Relaxed surfaces of LaO (Fm-3m)

Miller indices refer to the conventional cell with roughly a = 5.1 Å. A slab's termination, or an adsorbate's site, needn't be the most stable one. Unless it was free, the lattice is the bulk crystal's, which may come from another functional.

A (100) slab with H added as an adsorbate (1 H, 6 La and 6 O atoms), relaxed in RPBE with the first 8 atoms held:
13
Lattice="3.6803 3.6803 0 -3.6803 3.6803 0 0 0 20.8447" pbc="T T F"
O 0 0 6.531
O 0 3.68 6.531
La -1.84 1.84 6.694
La 1.84 1.84 6.694
La 0 0 9.172
O -1.84 1.84 9.172
O 1.84 1.84 9.172
La 0 3.68 9.172
O -3.468 3.68 11.656
O -0.212 3.68 11.656
La 1.84 1.911 11.795
La 1.84 5.45 11.795
H 1.84 3.68 13.431

A (100) slab with H added as an adsorbate (1 H, 6 La and 6 O atoms), relaxed in RPBE with the first 8 atoms held:
13
Lattice="3.6803 3.6803 0 -3.6803 3.6803 0 0 0 20.8447" pbc="T T F"
O 0 0 6.531
O 0 3.68 6.531
La -1.84 1.84 6.694
La 1.84 1.84 6.694
La 0 0 9.172
O -1.84 1.84 9.172
O 1.84 1.84 9.172
La 0 3.68 9.172
O 3.638 3.638 11.646
O 0.061 3.741 11.734
La -1.81 1.87 11.778
La 1.846 1.846 11.873
H 1.232 1.232 13.906

A (100) slab with OH added as an adsorbate (1 H, 6 La and 7 O atoms), relaxed in RPBE with the first 8 atoms held:
14
Lattice="3.6803 3.6803 0 -3.6803 3.6803 0 0 0 20.8447" pbc="T T F"
O 0 0 6.531
O 0 3.68 6.531
La -1.84 1.84 6.694
La 1.84 1.84 6.694
La 0 0 9.172
O -1.84 1.84 9.172
O 1.84 1.84 9.172
La 0 3.68 9.172
O 0.237 3.68 11.645
O 3.428 3.68 11.678
La -1.836 1.904 11.803
La -1.836 5.456 11.803
O -1.749 3.68 13.601
H -2.501 3.68 14.215

A (100) slab with OH added as an adsorbate (1 H, 6 La and 7 O atoms), relaxed in RPBE with the first 8 atoms held:
14
Lattice="3.6803 3.6803 0 -3.6803 3.6803 0 0 0 20.8447" pbc="T T F"
O 0 0 6.531
O 0 3.68 6.531
La -1.84 1.84 6.694
La 1.84 1.84 6.694
La 0 0 9.172
O -1.84 1.84 9.172
O 1.84 1.84 9.172
La 0 3.68 9.172
La -1.841 1.84 11.692
O -0.001 3.683 11.697
O -0.001 7.358 11.697
La 1.838 1.84 11.966
O 1.821 1.84 14.148
H 1.812 1.84 15.113

A (511) slab (30 La and 30 O atoms), relaxed in r2SCAN:
60
Lattice="3.6406 0 0 0 18.9173 0 0 0 30.5029" pbc="T T F"
O 0 1.158 8.201
La 1.82 2.52 8.256
La 0 12.075 8.505
O 1.82 13.816 8.759
O 0 4.194 8.945
La 1.82 5.969 9.397
La 0 15.395 9.429
O 0 7.584 9.763
O 1.82 17.105 9.857
La 0 18.865 10.244
La 1.82 9.317 10.284
O 1.82 1.769 10.602
O 0 11.118 10.708
La 1.82 12.93 11.281
La 0 3.479 11.372
O 1.82 5.242 11.721
O 0 14.764 11.753
La 0 7.017 12.295
La 1.82 16.483 12.348
O 0 18.235 12.743
O 1.82 8.8 12.82
La 1.82 1.051 13.226
La 0 10.51 13.19
O 0 2.781 13.852
O 1.82 12.222 13.852
La 1.82 4.561 14.227
La 0 14.027 14.186
O 0 6.287 14.804
O 1.82 15.711 14.852
La 0 17.523 15.225
La 1.82 8.05 15.278
O 1.82 0.369 15.698
O 0 9.862 15.651
La 0 2.095 16.276
La 1.82 11.546 16.317
O 1.82 3.875 16.65
O 0 13.352 16.651
La 0 5.605 17.276
La 1.82 15.064 17.313
O 0 16.773 17.683
O 1.82 7.339 17.76
La 0 9.091 18.155
La 1.82 18.557 18.208
O 0 1.414 18.782
O 1.82 10.81 18.75
La 1.82 3.177 19.131
La 0 12.644 19.222
O 1.82 14.455 19.795
O 0 4.887 19.901
La 0 16.256 20.219
La 1.82 6.708 20.259
O 0 8.469 20.646
O 1.82 17.989 20.74
La 0 0.687 21.106
La 1.82 10.179 21.074
O 1.82 2.462 21.558
O 0 11.758 21.744
La 1.82 13.499 21.998
La 0 4.136 22.246
O 1.82 5.498 22.302

A (311) slab (10 La and 10 O atoms), relaxed in r2SCAN with the first 8 atoms held:
20
Lattice="3.6406 0 0 -1.8203 6.0373 0 0 0 30.3876" pbc="T T F"
O 1.82 4.94 12.477
La 1.82 0.549 13.253
O 0 2.195 14.03
La 1.82 3.842 14.806
O 0 5.488 15.582
La 0 1.098 16.358
O 1.82 2.744 17.134
La 0 4.391 17.91
O 0 1.438 8.277
La 1.82 2.788 8.56
O 0 4.313 9.442
La 1.82 6.03 10.15
O 1.82 1.728 10.751
La -0.001 3.305 11.776
O 1.821 6.014 18.631
La 1.821 1.682 19.465
O 0 3.352 20.297
La 1.82 5.037 20.982
O 1.821 0.564 21.791
La 0 2.089 22.421

A (511) slab (15 La and 15 O atoms), relaxed in r2SCAN with the first 12 atoms held:
30
Lattice="3.6406 0 0 -1.8203 9.4587 0 0 0 30.0074" pbc="T T F"
La 0 7.006 12.279
O 1.82 8.758 12.774
La 1.82 1.051 13.27
O 0 2.803 13.765
La 1.82 4.554 14.261
O 0 6.306 14.756
La 1.82 8.057 15.251
O 1.82 0.35 15.747
La 0 2.102 16.242
O 1.82 3.854 16.738
La 0 5.605 17.233
O 1.82 7.357 17.729
O 0 1.204 8.217
La 1.821 2.554 8.235
O 0 4.217 8.979
La 1.82 6.006 9.378
O 0 7.662 9.773
La 1.82 9.421 10.236
O 1.82 1.792 10.62
La 0 3.494 11.368
O 1.821 5.249 11.699
La 0 9.087 18.19
O 0 1.376 18.718
La 1.82 3.197 19.23
O 0.001 4.992 19.765
La 1.82 6.781 20.201
O 0 8.518 20.666
La 0 0.724 21.105
O 1.82 2.312 21.753
La 0 4.042 22

A (221) slab (15 La and 15 O atoms), relaxed in r2SCAN:
30
Lattice="3.6406 0 0 0 10.9219 0 0 0 27.6535" pbc="T T F"
La 0 10.602 7.982
O 1.82 5.178 8.281
La 1.82 2.936 8.568
O 0 8.486 8.909
La 0 6.136 9.315
O 1.82 0.583 9.516
O 0 3.66 10.362
La 1.82 9.139 10.506
La 0 1.181 11.197
O 1.82 6.617 11.155
La 1.82 4.232 12.118
O 0 9.696 12.198
O 1.82 1.806 12.935
La 0 7.253 12.998
O 0 4.854 13.827
La 1.82 10.315 13.827
La 0 2.455 14.656
O 1.82 7.902 14.719
O 0 0.013 15.455
La 1.82 5.476 15.535
O 1.82 3.091 16.498
La 0 8.528 16.456
La 1.82 0.569 17.148
O 0 6.048 17.291
O 1.82 9.126 18.138
La 0 3.572 18.339
O 0 1.222 18.745
La 1.82 6.772 19.086
O 1.82 4.531 19.373
La 0 10.029 19.671

A (331) slab (13 La and 13 O atoms), relaxed in r2SCAN with the first 10 atoms held:
26
Lattice="3.6406 0 0 1.8203 7.9346 0 0 0 30.4048" pbc="T T F"
O 1.82 6.264 12.545
La 1.82 3.758 13.135
O 1.82 1.253 13.726
La 3.641 6.682 14.316
O 3.641 4.176 14.907
La 3.641 1.67 15.498
O 1.82 7.099 16.088
La 1.82 4.594 16.679
O 1.82 2.088 17.269
La 3.641 7.517 17.86
O 3.641 2.062 8.284
La 1.82 7.723 8.304
O 1.82 5.499 9.292
La 1.82 2.984 9.354
O 1.82 0.375 10.104
La 3.641 5.858 10.86
O 3.641 3.335 11.194
La 3.641 0.85 11.953
O 3.641 5.002 18.37
La 3.641 2.528 19.113
O 3.641 0.055 19.669
La 1.82 5.417 20.141
O 1.82 2.877 20.861
La 1.82 0.3 21.505
O 3.641 5.896 21.83
La 3.641 3.669 22.47

A (331) slab (26 La and 26 O atoms), relaxed in r2SCAN:
52
Lattice="3.6406 0 0 0 15.8692 0 0 0 30.9954" pbc="T T F"
O 0 2.026 8.276
La 0 15.619 8.324
La 1.82 7.647 8.528
O 1.82 5.393 9.197
La 1.82 2.962 9.343
O 0 13.43 9.271
La 0 11.001 9.514
O 1.82 0.351 10.12
O 0 8.386 10.137
La 0 5.857 10.841
La 1.82 13.76 10.889
O 0 3.289 11.206
O 1.82 11.231 11.352
La 0 0.82 11.945
La 1.82 8.771 11.863
O 1.82 6.283 12.6
O 0 14.205 12.611
La 1.82 3.746 13.121
La 0 11.671 13.161
O 1.82 1.257 13.705
O 0 9.166 13.676
La 0 6.685 14.317
La 1.82 14.638 14.334
O 0 4.186 14.904
O 1.82 12.134 14.923
La 0 1.67 15.498
La 1.82 9.605 15.498
O 1.82 7.077 16.073
O 0 15.024 16.091
La 1.82 4.572 16.662
La 0 12.525 16.679
O 1.82 2.084 17.291
O 0 10.044 17.32
La 0 7.539 17.834
La 1.82 15.464 17.874
O 0 5.005 18.384
O 1.82 12.927 18.396
La 0 2.521 19.05
La 1.82 10.439 19.133
O 1.82 7.979 19.643
O 0 0.052 19.789
La 1.82 5.45 20.106
La 0 13.353 20.155
O 1.82 2.99 20.876
O 0 10.825 20.859
La 0 8.209 21.481
La 1.82 0.379 21.652
O 0 5.78 21.724
O 1.82 13.817 21.798
La 1.82 11.563 22.467
O 0 1.315 22.719
La 0 3.591 22.671

A (531) slab (30 La and 30 O atoms), relaxed in r2SCAN:
60
Lattice="8.1407 0 0 0 9.6322 0 0 0 28.6942" pbc="T T F"
La 7.892 9.137 7.871
O 5.67 8.897 8.378
La 7.213 3.31 8.551
O 1.249 3.87 8.686
La 3.469 8.182 8.701
O 0.939 7.594 9.139
La 2.552 2.155 9.353
O 4.986 2.669 9.432
La 6.465 6.898 9.782
O 8.081 1.452 9.923
O 3.932 6.245 10.047
La 1.558 5.534 10.34
La 5.748 0.596 10.507
O 3.254 0.016 10.694
O 7.299 4.641 10.759
La 4.872 4.201 11.319
La 0.807 8.97 11.261
O 2.446 3.404 11.566
O 6.551 8.263 11.901
La 0.005 2.73 12.183
La 4.084 7.597 12.196
O 5.692 2.113 12.599
O 1.644 6.869 12.556
La 3.252 1.377 13.017
La 7.323 6.174 13.045
O 0.816 0.675 13.493
O 4.854 5.542 13.52
La 2.438 4.794 13.903
La 6.514 0.027 13.961
O 0 4.128 14.347
O 4.07 8.944 14.347
La 1.627 8.229 14.733
La 5.703 3.462 14.792
O 3.286 2.715 15.174
O 7.325 7.581 15.201
La 0.818 2.082 15.649
La 4.888 6.879 15.677
O 6.497 1.387 16.138
O 2.449 6.144 16.096
La 4.057 0.659 16.499
La 8.136 5.526 16.511
O 1.59 9.626 16.794
O 5.694 4.852 17.128
La 3.268 4.055 17.375
La 7.333 8.919 17.433
O 0.841 3.615 17.935
O 4.887 8.24 18
La 2.393 7.661 18.188
La 6.583 2.722 18.354
O 4.209 2.011 18.648
O 0.06 6.804 18.771
La 1.675 1.358 18.912
O 3.155 5.587 19.262
La 5.588 6.101 19.341
O 7.202 0.662 19.555
La 4.672 0.074 19.993
O 6.892 4.386 20.008
La 0.928 4.946 20.144
O 2.47 8.991 20.317
La 0.248 8.752 20.823

A (310) slab (30 La and 30 O atoms), relaxed in r2SCAN:
60
Lattice="5.1486 0 0 0 16.2815 0 0 0 27.8511" pbc="T T F"
La 0 0.177 7.811
O 2.574 0.337 8.057
O 0 2.32 8.637
La 2.574 10.704 8.567
La 2.574 2.589 8.761
O 0 10.809 8.791
O 2.574 4.923 9.464
O 2.574 12.781 9.479
La 0 13.04 9.515
La 0 4.853 9.603
O 0 15.576 10.031
La 2.574 15.418 10.242
La 2.574 7.185 10.254
O 0 7.23 10.356
O 2.574 9.79 10.863
O 2.574 1.582 11.024
La 0 9.673 10.966
La 0 1.658 11.137
La 2.574 4.047 11.946
O 0 12.143 11.858
La 2.574 12.245 11.919
O 0 4.078 11.973
La 0 14.648 12.646
O 2.574 6.562 12.659
La 0 6.485 12.76
O 2.574 14.655 12.764
O 0 8.978 13.425
O 0 0.803 13.545
La 2.574 0.807 13.515
La 2.574 8.961 13.479
La 0 11.404 14.336
O 2.574 11.408 14.306
La 0 3.25 14.372
O 2.574 3.233 14.426
La 2.574 5.726 15.091
O 0 13.838 15.087
O 0 5.649 15.192
La 2.574 13.844 15.205
O 2.574 8.133 15.878
La 0 8.164 15.905
La 0 16.248 15.932
O 2.574 0.068 15.993
La 2.574 10.553 16.714
O 0 10.629 16.827
La 2.574 2.538 16.885
O 0 2.421 16.988
O 2.574 4.981 17.495
La 0 5.026 17.597
La 0 13.075 17.609
O 2.574 12.917 17.82
La 2.574 7.358 18.248
La 2.574 15.453 18.336
O 0 7.288 18.388
O 0 15.712 18.372
O 2.574 1.402 19.06
La 0 9.622 19.09
O 2.574 9.892 19.214
La 0 1.507 19.284
O 0 11.874 19.794
La 2.574 12.034 20.04

A (310) slab (15 La and 15 O atoms), relaxed in r2SCAN:
30
Lattice="5.1486 0 0 0 8.1407 0 0 0 27.037" pbc="T T F"
La 0 0.11 7.812
O 2.574 0.288 8.015
O 0 2.257 8.622
La 2.574 2.554 8.711
La 0 4.766 9.516
O 2.574 4.85 9.525
O 0 7.365 10.05
La 2.574 7.233 10.184
O 2.574 1.57 11.001
La 0 1.659 11.128
La 2.574 4.024 11.928
O 0 4.097 11.982
O 2.574 6.5 12.643
La 0 6.523 12.663
O 0 0.814 13.519
La 2.574 0.814 13.519
La 0 3.246 14.374
O 2.574 3.269 14.394
O 0 5.672 15.055
La 2.574 5.745 15.109
La 0 8.109 15.909
O 2.574 0.058 16.036
La 2.574 2.536 16.853
O 0 2.404 16.987
O 2.574 4.919 17.512
La 0 5.003 17.521
La 2.574 7.214 18.326
O 0 7.512 18.415
O 2.574 1.34 19.022
La 0 1.518 19.225

A (531) slab (15 La and 15 O atoms), relaxed in r2SCAN with the first 12 atoms held:
30
Lattice="6.3058 0 0 -1.051 6.2176 0 0 0 28.2591" pbc="T T F"
La 3.153 4.796 11.736
O 2.102 2.487 12.171
La 1.051 0.178 12.607
O 5.255 4.086 13.042
La 4.204 1.776 13.477
O 2.102 5.685 13.912
La 1.051 3.375 14.347
O 0 1.066 14.782
La 4.204 4.974 15.217
O 3.153 2.665 15.653
La 2.102 0.355 16.088
O 0 4.263 16.523
O 4.212 0.286 8.247
La 2.211 4.45 8.184
La 0.031 0.183 8.973
O 1.203 2.33 8.956
O 4.026 3.959 9.59
La 3.213 1.554 10.026
O 1.086 5.446 10.21
La -0.033 3.252 10.881
O 5.363 0.856 11.184
La 5.271 1.945 16.957
O 3.092 5.916 17.44
La 2.151 3.554 17.821
O 1.043 1.405 18.399
La 5.262 5.244 18.596
O 4.263 2.809 19.101
La 3.002 0.353 19.608
O 1.026 4.385 19.822
La -0.192 2.526 20.415

A (210) slab (14 La and 14 O atoms), relaxed in r2SCAN:
28
Lattice="5.1486 0 0 -2.5743 5.7564 0 0 0 30.6065" pbc="T T F"
La 0 0.145 7.767
O 2.574 0.187 8.097
O 0 2.048 9.003
La 2.574 2.315 9.057
O 2.574 4.742 9.869
La 0 4.537 10.129
O 2.574 1.117 11.205
La 0 1.153 11.336
La 2.574 3.465 12.373
O 0 3.455 12.48
La 2.574 0.01 13.54
O 0 0.006 13.641
La 0 2.319 14.723
O 2.574 2.298 14.739
O 0 4.609 15.868
La 2.574 4.588 15.884
O 0 1.146 16.965
La 2.574 1.141 17.066
O 2.574 3.452 18.127
La 0 3.442 18.233
La 2.574 5.755 19.271
O 2.574 0.034 19.401
La 2.574 2.371 20.477
O 0 2.166 20.738
La 0 4.593 21.549
O 2.574 4.86 21.604
O 2.574 0.964 22.51
La 0 1.006 22.84
